Relaxed structures from a DFT study of a free-standing (-111) film of 6 cation layers cut from monoclinic (P21/c) HfO2; bare, doped with 2 Al for Hf and 1 O vacancy per 44 Å² cell

They can include metastable forms, forms that only their symmetry keeps from distorting, and reference structures, such as a clean host or a free molecule. Many lattices were held, and may come from another functional. Learned potentials proposed many of the starting structures, and made any amorphous part.

A film (2 Al, 22 Hf and 47 O atoms), relaxed in r2SCAN+rVV10:
71
Lattice="6.6928 0 0 3.2212 6.5086 0 0 0 31.8" pbc="T T F"
O 8.446 4.366 6.986
O 5.488 3.52 7.426
O 0.262 0.178 7.544
O 3.346 2.355 7.909
Hf 3.507 4.464 7.878
Hf 5.331 1.577 8.148
O 7.186 6.5 8.149
Hf 2.042 0.867 8.437
Hf 7.093 4.446 8.416
O 7.281 2.31 8.929
O 5.101 5.395 9.138
O 2.321 4.56 9.48
O 5.087 1.867 10.108
O 2.325 1.145 10.487
O 6.834 4.232 10.717
Hf 7.039 2.067 11.03
O 0.16 0.025 11.165
Hf 5.323 5.604 11.263
Hf 8.777 4.973 11.461
O 4.025 4.068 11.595
Hf 3.816 2.05 11.734
O 7.279 6.386 12.026
O 1.857 2.947 12.24
O 5.741 2.177 12.601
O 5.114 6.043 13.276
O 9.015 5.238 13.647
O 3.586 1.826 13.864
Hf 7.039 6.146 14.166
O 6.846 4.121 14.299
Hf 2.09 3.238 14.428
Hf 5.555 2.562 14.603
O 7.489 1.679 14.721
Hf 3.824 6.162 14.855
O 4.064 3.977 15.169
O 5.319 0.56 15.379
O 5.755 6.273 15.755
O 1.894 3.633 16.414
O 5.802 2.835 16.79
O 3.587 5.942 17.001
Hf 3.833 3.756 17.304
O 3.627 1.73 17.456
Hf 5.557 0.838 17.575
Hf 2.338 0.164 17.748
O 7.49 5.787 17.85
Hf 7.3 3.766 17.997
O 0.835 1.57 18.33
O 5.331 4.671 18.512
O 2.538 3.909 18.874
O 5.349 1.187 19.586
O 2.594 0.421 19.95
O 7.071 3.539 20.127
Hf 7.239 1.319 20.44
Hf 5.615 4.931 20.71
O 3.679 5.824 20.655
O 4.262 3.363 20.923
Hf 2.374 4.255 20.881
Hf 4.046 1.368 21.209
O 7.617 5.677 21.495
O 1.983 2.211 21.671
O 5.957 1.553 22.108
O 5.634 5.107 22.74
O 2.73 4.594 22.989
O 3.651 1.414 23.283
Al 1.908 1.761 23.474
Hf 7.565 5.077 23.606
Al 4.233 5.056 23.835
O 0.955 0.379 24.066
Hf 5.593 1.787 24.098
O 7.479 3.029 24.073
O 4.799 3.559 24.656
O 8.248 6.427 24.814

A film (2 Al, 22 Hf and 47 O atoms), relaxed in r2SCAN+rVV10:
71
Lattice="6.6928 0 0 3.2212 6.5086 0 0 0 31.8" pbc="T T F"
O 8.453 4.411 6.992
O 5.495 3.567 7.434
O 0.269 0.229 7.549
O 3.353 2.408 7.93
Hf 3.513 4.513 7.884
O 3.968 0.04 8.145
Hf 5.339 1.625 8.156
Hf 2.048 0.916 8.445
Hf 7.1 4.496 8.422
O 7.289 2.359 8.94
O 5.107 5.444 9.143
O 2.323 4.623 9.483
O 5.096 1.902 10.118
O 2.333 1.188 10.496
O 6.842 4.279 10.724
Hf 7.045 2.114 11.04
O 0.169 0.074 11.19
Hf 5.331 5.649 11.269
Hf 8.785 5.017 11.468
O 4.027 4.112 11.58
Hf 3.823 2.098 11.742
O 7.29 6.432 12.04
O 1.863 2.993 12.249
O 5.744 2.249 12.608
O 5.127 6.048 13.285
O 9.024 5.266 13.658
O 3.594 1.869 13.868
Hf 7.049 6.185 14.173
Hf 2.099 3.271 14.446
O 6.861 4.166 14.362
Hf 5.563 2.599 14.619
O 7.487 1.71 14.689
Hf 3.834 6.198 14.861
O 4.073 4.008 15.202
O 5.327 0.597 15.384
O 5.756 6.373 15.748
O 1.918 3.576 16.448
O 5.809 2.839 16.813
O 3.604 5.959 16.997
Hf 3.831 3.77 17.344
Hf 5.584 0.842 17.585
O 3.655 1.758 17.597
Hf 2.35 0.173 17.751
O 7.48 5.792 17.768
Hf 7.313 3.78 18.019
O 0.862 1.576 18.36
O 5.34 4.686 18.533
O 2.523 4.066 18.903
O 5.436 1.004 19.61
O 2.573 0.379 19.964
O 7.082 3.494 20.122
Hf 7.32 1.306 20.499
Hf 5.598 4.832 20.743
O 4.231 3.287 20.758
Hf 2.345 4.271 20.946
O 3.746 5.809 20.942
Hf 4.056 1.312 21.107
O 7.524 5.65 21.555
O 2.072 2.308 21.686
O 5.968 1.511 22.066
O 5.658 4.361 22.72
O 2.715 4.373 23.14
O 3.55 1.046 23.152
Al 2.559 2.562 23.612
Hf 7.183 5.647 23.728
Hf 5.807 1.85 24.019
Al 4.362 4.634 23.961
O 7.642 2.508 24.321
O 4.179 2.982 24.598
O 5.515 0.04 24.663
O 5.541 5.632 24.808

A film (2 Al, 22 Hf and 47 O atoms), relaxed in r2SCAN+rVV10:
71
Lattice="6.6928 0 0 3.2212 6.5086 0 0 0 31.9" pbc="T T F"
O 8.453 4.361 7.02
O 5.495 3.516 7.461
O 0.269 0.176 7.578
Hf 3.514 4.461 7.913
O 3.352 2.354 7.951
Hf 5.338 1.574 8.182
O 7.191 6.496 8.177
Hf 2.049 0.864 8.471
Hf 7.1 4.443 8.451
O 7.289 2.307 8.965
O 5.108 5.392 9.172
O 2.326 4.564 9.513
O 5.094 1.857 10.143
O 2.333 1.138 10.522
O 6.841 4.228 10.751
Hf 7.046 2.062 11.064
O 0.168 0.022 11.208
Hf 5.33 5.599 11.298
Hf 8.784 4.968 11.496
O 4.03 4.062 11.621
Hf 3.822 2.046 11.768
O 7.288 6.381 12.063
O 1.864 2.942 12.273
O 5.747 2.181 12.633
O 5.123 6.023 13.312
O 9.024 5.227 13.684
O 3.594 1.819 13.896
Hf 7.048 6.139 14.201
O 6.857 4.115 14.35
Hf 2.098 3.229 14.466
Hf 5.565 2.551 14.635
O 7.493 1.668 14.737
Hf 3.832 6.154 14.89
O 4.076 3.966 15.208
O 5.327 0.553 15.413
O 5.76 6.283 15.786
O 1.908 3.589 16.455
O 5.814 2.816 16.831
O 3.599 5.927 17.033
Hf 3.849 3.74 17.337
O 3.645 1.717 17.535
Hf 5.567 0.818 17.615
Hf 2.355 0.137 17.785
O 7.496 5.761 17.838
Hf 7.302 3.753 18.036
O 0.855 1.549 18.375
O 5.335 4.657 18.563
O 2.547 3.934 18.893
O 5.375 1.082 19.634
O 2.617 0.349 19.994
O 7.085 3.53 20.163
Hf 7.272 1.274 20.468
Hf 5.635 4.909 20.818
O 4.299 3.33 20.907
Hf 2.386 4.208 20.888
O 3.704 5.798 20.869
Hf 4.071 1.336 21.274
O 2.04 2.179 21.626
O 7.658 5.632 21.599
O 6 1.591 22.087
O 5.652 5.265 22.878
O 2.686 4.193 23.013
O 3.748 1.597 23.346
Al 7.588 5.08 23.403
Al 2.051 2.279 23.475
O 7.296 3.345 23.893
Hf 5.722 1.875 24.051
Hf 4.015 5.268 24.071
O 1.051 0.899 24.209
O 8.637 6.223 24.366
O 4.738 3.627 24.88

A film (2 Al, 22 Hf and 47 O atoms), relaxed in r2SCAN+rVV10:
71
Lattice="6.6928 0 0 3.2212 6.5086 0 0 0 31.7" pbc="T T F"
O 8.498 4.452 7.007
O 5.534 3.62 7.453
O 0.31 0.292 7.567
Hf 3.552 4.577 7.907
O 3.394 2.482 8.002
O 3.992 0.101 8.109
Hf 5.377 1.681 8.177
Hf 7.14 4.56 8.433
Hf 2.088 0.973 8.465
O 7.331 2.419 8.968
O 5.148 5.503 9.162
O 9.04 4.745 9.492
O 5.145 1.9 10.144
O 2.374 1.222 10.521
O 6.885 4.332 10.738
Hf 7.084 2.161 11.063
O 0.221 0.13 11.289
Hf 5.374 5.689 11.292
O 4.052 4.149 11.529
Hf 8.826 5.059 11.492
Hf 3.863 2.145 11.763
O 7.334 6.471 12.086
O 1.904 3.039 12.267
O 5.772 2.377 12.614
O 5.193 5.958 13.329
O 9.063 5.262 13.695
O 3.644 1.891 13.878
Hf 7.092 6.197 14.211
Hf 2.142 3.271 14.489
O 6.924 4.196 14.542
O 7.505 1.706 14.572
Hf 5.613 2.611 14.638
Hf 3.887 6.212 14.876
O 4.122 4.011 15.254
O 5.378 0.613 15.399
O 2.559 0.053 15.758
O 2.006 3.322 16.51
O 5.834 2.735 16.861
O 3.675 5.946 16.998
Hf 3.884 3.681 17.379
O 7.492 5.737 17.539
Hf 5.652 0.763 17.595
Hf 2.395 0.124 17.788
O 3.753 1.706 18.052
Hf 7.38 3.789 18.09
O 0.884 1.542 18.538
O 5.379 4.646 18.49
O 2.581 4.131 18.833
O 5.536 0.516 19.612
O 2.581 0.029 20.04
O 7.255 4.08 20.15
O 4.296 3.341 20.494
Al 5.555 4.686 20.456
Hf 0.658 0.947 20.587
Al 2.466 4.108 20.636
Hf 4.091 1.397 20.701
O 3.603 5.559 21.11
O 2.174 2.299 21.182
O 5.899 1.859 21.695
O 5.778 4.836 22.257
O 2.165 4.31 22.588
O 3.823 0.795 22.733
O 1.002 0.786 23.005
Hf 2.281 2.365 23.246
Hf 4.035 5.262 23.325
Hf 5.703 1.7 23.626
Hf 7.139 5.221 23.677
O 4.094 3.072 23.965
O 7.218 3.089 24.174
O 8.896 6.285 24.311
O 5.512 5.531 24.693

A film (2 Al, 22 Hf and 47 O atoms), relaxed in r2SCAN+rVV10:
71
Lattice="6.6928 0 0 3.2212 6.5086 0 0 0 31.9" pbc="T T F"
O 8.465 4.392 7.003
O 5.506 3.549 7.448
O 0.28 0.216 7.563
Hf 3.525 4.5 7.897
O 3.364 2.396 7.956
O 3.976 0.026 8.151
Hf 5.35 1.609 8.172
Hf 7.111 4.482 8.433
Hf 2.059 0.902 8.461
O 7.3 2.344 8.958
O 5.118 5.429 9.156
O 2.331 4.621 9.492
O 5.11 1.875 10.136
O 2.344 1.169 10.513
O 6.853 4.263 10.737
Hf 7.054 2.096 11.059
O 0.181 0.059 11.22
Hf 5.342 5.631 11.282
Hf 8.797 4.996 11.479
O 4.034 4.091 11.575
Hf 3.835 2.082 11.759
O 7.305 6.413 12.056
O 1.874 2.974 12.266
O 5.754 2.25 12.628
O 5.144 6.003 13.3
O 9.037 5.233 13.671
O 3.605 1.847 13.88
Hf 7.066 6.159 14.181
O 6.881 4.145 14.418
Hf 2.115 3.242 14.467
Hf 5.573 2.573 14.646
O 7.497 1.684 14.693
Hf 3.836 6.171 14.869
O 4.087 3.979 15.231
O 5.336 0.573 15.386
O 5.766 6.379 15.75
O 1.949 3.503 16.483
O 5.834 2.803 16.858
O 3.607 5.934 16.983
Hf 3.823 3.745 17.386
Hf 5.612 0.795 17.627
O 3.697 1.727 17.606
Hf 2.382 0.173 17.724
O 7.491 5.74 17.78
Hf 7.33 3.73 18.037
O 0.921 1.498 18.42
O 5.316 4.729 18.513
O 2.54 3.994 18.997
O 5.466 0.889 19.613
O 6.814 3.339 19.997
O 2.731 0.43 20.111
Hf 0.68 1.346 20.549
Hf 5.731 4.957 20.599
Al 2.411 4.429 20.786
O 3.775 5.624 20.75
Al 4.344 0.784 21.023
O 2.267 2.673 21.315
O 7.699 5.47 21.263
O 5.704 1.835 21.762
O 5.564 4.719 22.576
O 3.776 0.824 22.838
O 2.583 4.49 22.942
O 1.063 0.852 22.992
Hf 2.46 2.445 23.321
Hf 7.339 5.347 23.612
Hf 5.759 1.872 23.735
Hf 4.168 5.509 23.856
O 7.336 3.195 24.106
O 4.187 3.007 24.331
O 8.982 6.494 24.515
O 5.846 5.706 24.897

A film (2 Al, 22 Hf and 47 O atoms), relaxed in r2SCAN+rVV10:
71
Lattice="6.6928 0 0 3.2212 6.5086 0 0 0 32" pbc="T T F"
O 8.424 4.424 7.021
O 5.46 3.595 7.461
O 0.238 0.256 7.564
Hf 3.478 4.547 7.919
O 3.321 2.448 7.995
O 3.92 0.069 8.113
Hf 5.302 1.652 8.171
Hf 7.065 4.53 8.445
Hf 2.016 0.936 8.458
O 7.26 2.386 8.957
O 5.074 5.474 9.174
O 8.971 4.704 9.511
O 5.071 1.881 10.135
O 2.301 1.195 10.514
O 6.806 4.304 10.738
Hf 7.02 2.133 11.044
O 0.15 0.102 11.28
Hf 5.301 5.663 11.308
Hf 8.746 5.041 11.511
O 3.986 4.126 11.577
Hf 3.778 2.112 11.752
O 7.255 6.444 12.093
O 1.826 3.015 12.25
O 5.705 2.319 12.595
O 5.12 5.982 13.35
O 9.002 5.266 13.723
O 3.555 1.876 13.854
Hf 6.984 6.196 14.257
O 6.862 4.174 14.42
Hf 2.086 3.26 14.486
O 7.451 1.689 14.646
Hf 5.563 2.619 14.567
Hf 3.807 6.192 14.9
O 4.105 3.962 15.241
O 5.271 0.684 15.368
O 5.713 6.388 15.897
O 1.921 3.42 16.453
O 3.256 5.794 16.867
O 5.951 2.886 16.989
Hf 3.918 3.83 17.335
Hf 5.671 0.929 17.469
O 3.731 1.563 17.573
Al 2.408 0.296 17.704
Al 7.608 3.224 17.925
O 1.007 1.387 18.141
O 5.369 5.063 18.276
O 2.414 4.02 18.706
O 5.51 0.804 19.457
O 2.662 0.4 19.809
O 7.038 3.312 19.753
Hf 0.708 1.197 20.311
Hf 5.677 4.82 20.412
O 4.316 3.224 20.467
O 3.757 5.721 20.63
Hf 2.397 4.207 20.721
Hf 4.165 1.239 20.947
O 7.57 5.499 21.25
O 2.172 2.213 21.507
O 6.084 1.576 21.865
O 5.467 4.96 22.496
O 2.619 4.344 22.868
O 3.908 0.924 23.011
Hf 2.462 2.378 23.569
Hf 7.32 5.271 23.571
Hf 5.865 1.672 23.842
O 1.152 0.828 23.859
O 7.287 3.231 24.033
Hf 4.232 5.27 24.047
O 4.245 3.035 24.455
O 8.929 6.251 24.539
O 5.958 5.44 24.979

A film (2 Al, 22 Hf and 47 O atoms), relaxed in r2SCAN+rVV10:
71
Lattice="6.6928 0 0 3.2212 6.5086 0 0 0 32" pbc="T T F"
O 8.445 4.422 6.989
O 5.483 3.589 7.441
O 0.256 0.277 7.558
Hf 3.501 4.556 7.888
O 3.343 2.466 8.019
O 3.937 0.08 8.093
Hf 5.326 1.656 8.178
Hf 7.088 4.536 8.415
Hf 2.034 0.956 8.467
O 7.274 2.397 8.976
O 5.095 5.479 9.144
O 8.981 4.744 9.465
O 5.093 1.859 10.151
O 2.324 1.187 10.522
O 6.834 4.308 10.729
Hf 7.018 2.131 11.083
O 0.164 0.102 11.294
Hf 5.321 5.661 11.27
O 3.994 4.116 11.475
Hf 8.775 5.024 11.464
Hf 3.829 2.122 11.771
O 7.284 6.44 12.094
O 1.855 3.004 12.25
O 5.716 2.371 12.646
O 5.126 5.899 13.306
O 9.021 5.174 13.656
O 3.6 1.896 13.902
Hf 7.033 6.129 14.189
O 7.44 1.69 14.55
Hf 2.092 3.226 14.459
O 6.866 4.161 14.673
Hf 5.52 2.562 14.75
Hf 3.801 6.2 14.825
O 5.299 0.498 15.337
O 4.151 4.069 15.403
O 2.482 0.071 15.701
O 2.076 3.399 16.454
O 5.823 2.336 16.885
O 3.496 6.014 17.008
Al 3.581 4.183 17.242
Al 5.567 0.592 17.444
O 7.463 5.839 17.591
Hf 5.522 6.473 17.677
Hf 7.274 3.581 17.837
O 5.242 4.518 18.17
O 1.251 1.612 18.281
O 2.569 3.993 18.71
O 5.499 0.994 19.266
O 2.689 0.218 19.787
O 7.085 3.422 19.919
Hf 0.698 1.208 20.234
O 3.738 5.723 20.517
Hf 5.626 4.771 20.591
O 4.32 3.208 20.723
Hf 2.398 4.174 20.7
Hf 4.211 1.172 20.894
O 7.603 5.512 21.313
O 2.185 2.127 21.45
O 6.096 1.478 21.83
O 5.45 5.042 22.553
O 2.647 4.344 22.87
O 3.932 0.92 23.009
Hf 2.486 2.359 23.515
Hf 7.356 5.285 23.588
Hf 5.876 1.663 23.813
O 1.168 0.839 23.934
O 7.274 3.23 23.914
Hf 4.23 5.267 24.126
O 4.26 3.028 24.447
O 8.945 6.245 24.568
O 5.983 5.412 25.011

A film (2 Al, 22 Hf and 47 O atoms), relaxed in r2SCAN+rVV10:
71
Lattice="6.6928 0 0 3.2212 6.5086 0 0 0 31.9" pbc="T T F"
O 8.591 4.38 7.015
O 5.634 3.514 7.481
O 0.4 0.185 7.618
O 3.488 2.35 7.925
Hf 3.656 4.466 7.909
Hf 5.47 1.582 8.244
O 7.345 6.5 8.266
Hf 7.25 4.438 8.45
Hf 2.188 0.893 8.5
O 7.416 2.312 8.999
O 5.253 5.395 9.153
O 2.472 4.518 9.511
O 5.206 1.915 10.205
O 2.479 1.156 10.55
O 7 4.231 10.773
Hf 7.161 2.044 11.106
O 0.287 0.002 11.164
Hf 5.491 5.611 11.223
Hf 8.941 4.943 11.492
O 4.183 4.085 11.578
Hf 3.975 2.113 11.908
O 7.457 6.393 12.108
O 1.976 2.892 12.341
O 5.874 2.031 12.694
O 5.269 6.166 13.191
O 9.163 5.051 13.705
O 3.838 2.595 14.114
Hf 7.153 5.919 14.126
Al 1.995 3.195 14.238
O 6.854 3.992 14.153
Al 5.793 2.467 14.47
Hf 3.884 6.315 14.634
O 0.91 1.734 14.687
O 5.362 0.625 15.124
O 5.752 6.063 15.602
O 2.014 3.673 16.074
O 5.724 2.883 16.405
O 3.576 5.837 16.711
Hf 3.777 3.65 17.083
Hf 5.539 0.798 17.245
O 3.611 1.634 17.204
Hf 2.305 0.097 17.518
Hf 7.303 3.715 17.631
O 7.52 5.73 17.634
O 0.794 1.541 17.976
O 5.321 4.608 18.259
O 2.535 3.732 18.621
O 5.35 1.239 19.274
O 2.534 0.426 19.656
O 7.06 3.501 19.819
Hf 7.263 1.335 20.137
O 3.588 5.807 20.224
Hf 5.545 4.894 20.411
Hf 2.295 4.284 20.621
Hf 4.055 1.313 20.843
O 4.246 3.356 20.755
O 7.478 5.652 21.158
O 2.069 2.234 21.39
O 6.013 1.489 21.769
O 5.288 5.366 22.387
O 2.519 4.501 22.732
O 3.812 1.077 22.945
Hf 2.355 2.516 23.434
Hf 7.216 5.451 23.452
Hf 5.757 1.809 23.728
O 7.117 3.396 23.69
O 1.052 1.041 23.996
Hf 4.112 5.435 23.993
O 4.135 3.209 24.328
O 8.822 6.373 24.443
O 5.867 5.52 24.885

A film (2 Al, 22 Hf and 47 O atoms), relaxed in r2SCAN+rVV10:
71
Lattice="6.6928 0 0 3.2212 6.5086 0 0 0 32" pbc="T T F"
O 8.433 4.371 7.021
O 5.473 3.527 7.466
O 0.243 0.211 7.592
Hf 3.492 4.487 7.913
O 3.333 2.391 8.018
O 3.937 0.014 8.166
Hf 5.322 1.591 8.204
Hf 7.073 4.468 8.45
Hf 2.024 0.893 8.504
O 7.267 2.335 8.993
O 5.077 5.41 9.17
O 8.983 4.638 9.504
O 5.088 1.828 10.177
O 2.317 1.14 10.557
O 6.823 4.252 10.739
Hf 7.006 2.088 11.106
O 0.139 0.045 11.233
Hf 5.297 5.602 11.302
Hf 8.77 4.992 11.475
O 3.974 4.065 11.579
Hf 3.84 2.047 11.803
O 7.261 6.354 12.104
O 1.849 2.962 12.285
O 5.74 2.323 12.682
O 5.054 5.968 13.298
O 9.061 5.298 13.78
O 3.568 1.754 13.869
Hf 6.949 6.125 14.173
Hf 2.271 3.344 14.342
O 6.929 4.013 14.373
Al 5.627 2.726 14.502
Al 3.868 6.014 14.769
O 4.218 3.943 14.982
O 6.087 0.99 15.051
O 2.285 0.13 15.505
O 2.018 3.29 16.284
O 5.854 2.88 16.651
O 3.583 5.784 16.717
Hf 3.941 3.714 17.132
O 7.529 5.723 17.084
Hf 5.708 0.827 17.23
O 3.78 1.67 17.363
Hf 2.408 0.16 17.499
Hf 7.382 3.766 17.769
O 0.918 1.519 18.073
O 5.45 4.725 18.319
O 2.582 4.007 18.659
O 5.491 0.977 19.318
O 2.662 0.385 19.71
O 7.139 3.447 19.881
Hf 0.69 1.264 20.196
Hf 5.656 4.866 20.503
O 3.747 5.776 20.497
O 4.348 3.277 20.647
Hf 2.414 4.23 20.69
Hf 4.19 1.25 20.885
O 7.595 5.583 21.238
O 2.194 2.195 21.445
O 6.112 1.531 21.812
O 5.451 5.13 22.505
O 2.641 4.409 22.823
O 3.934 0.982 22.989
Hf 2.482 2.424 23.5
Hf 7.343 5.349 23.553
Hf 5.883 1.723 23.787
O 1.172 0.909 23.935
O 7.275 3.297 23.884
Hf 4.236 5.33 24.078
O 4.261 3.101 24.407
O 8.947 6.3 24.526
O 5.984 5.469 24.979
